Relaxed structures: In0.1875Ga0.8125As0.0625Sb0.9375/Al0.8125Ga0.1875As0.0625Sb0.9375 on GaSb(001)

Each layer is strained to the substrate's lattice, and an alloy is one quasirandom cell.

A superlattice of the two layers (Al20As3Ga24In4Sb45), relaxed in r2SCAN:
96
Lattice="8.6394 0 0 0 8.6394 0 0 0 37.0373" pbc="T T T"
In 0.016 0.091 0.734
Ga 8.638 4.236 0.717
Ga 4.321 4.315 0.761
Ga 4.308 8.638 0.838
Sb 2.164 4.3 2.269
Sb 6.476 4.297 2.279
Sb 6.421 0.005 2.398
Sb 2.222 8.637 2.443
Ga 2.194 2.215 3.88
Ga 6.446 2.187 3.878
Ga 2.17 6.403 3.89
Ga 6.472 6.437 3.854
Sb 0.002 2.257 5.346
Sb 4.318 2.186 5.446
Sb 4.341 6.438 5.442
Sb 8.621 6.361 5.385
Ga 4.309 0.002 6.943
In 0.029 0.007 6.958
Ga 4.404 4.301 7.02
Ga 8.564 4.287 7.028
As 6.467 4.231 8.417
Sb 6.391 0.093 8.529
Sb 2.182 4.319 8.503
Sb 2.261 8.632 8.615
Ga 6.441 2.3 9.99
In 6.445 6.353 9.994
Ga 2.199 2.199 10.083
Ga 2.207 6.436 10.094
Sb 8.618 2.273 11.519
Sb 4.341 2.214 11.64
Sb 0.07 6.38 11.605
Sb 4.263 6.453 11.73
Ga 4.326 0.034 13.182
In 8.624 0.028 13.17
Ga 0.017 4.306 13.207
Ga 4.306 4.309 13.253
Sb 6.486 4.321 14.749
Sb 2.244 0.02 14.799
Sb 6.387 0.001 14.817
Sb 2.155 4.302 14.778
Ga 2.176 2.168 16.327
Ga 6.46 2.179 16.309
Ga 2.188 6.474 16.304
Ga 6.449 6.461 16.318
Sb 8.636 2.156 17.824
Sb 0.001 6.486 17.809
Sb 4.32 2.179 17.868
Sb 4.315 6.464 17.901
Al 4.318 0.024 19.424
Al 0.001 4.326 19.36
Al 8.637 8.635 19.37
Al 4.315 4.298 19.454
Sb 2.131 0.019 20.955
Sb 6.504 0.026 20.953
Sb 2.123 4.299 20.961
Sb 6.512 4.293 20.954
Ga 2.141 6.477 22.454
Al 6.487 6.478 22.453
Al 2.037 2.16 22.555
Al 6.595 2.161 22.557
As -0.001 2.169 24.011
Sb 4.313 2.159 23.98
Sb 0.003 6.48 23.998
Sb 4.307 6.48 23.976
Al 0.004 0.107 25.44
Al 4.312 0.001 25.523
Ga 0.004 4.241 25.459
Al 4.313 4.318 25.517
Sb 2.135 0.01 27.038
Sb 6.501 0.014 27.024
Sb 2.139 4.307 27.041
Sb 6.498 4.304 27.028
Al 2.151 2.155 28.598
Al 6.484 2.155 28.591
Ga 2.132 6.48 28.57
Al 6.495 6.482 28.565
Sb 4.318 2.15 30.126
Sb 8.638 2.16 30.148
Sb 0 6.479 30.134
Sb 4.309 6.488 30.116
Al 4.313 0.011 31.704
Al 0.002 4.325 31.688
Al 4.316 4.308 31.662
Al 0.003 8.634 31.686
Sb 6.494 0.024 33.247
Sb 2.169 4.3 33.225
Sb 6.469 4.3 33.221
Sb 2.143 0.016 33.259
Ga 2.181 6.463 34.738
Al 6.465 6.471 34.739
Al 2.065 2.176 34.838
Al 6.571 2.175 34.835
As 0 2.256 36.231
Sb 0.012 6.396 36.226
Sb 4.316 2.139 36.308
Sb 4.313 6.494 36.307
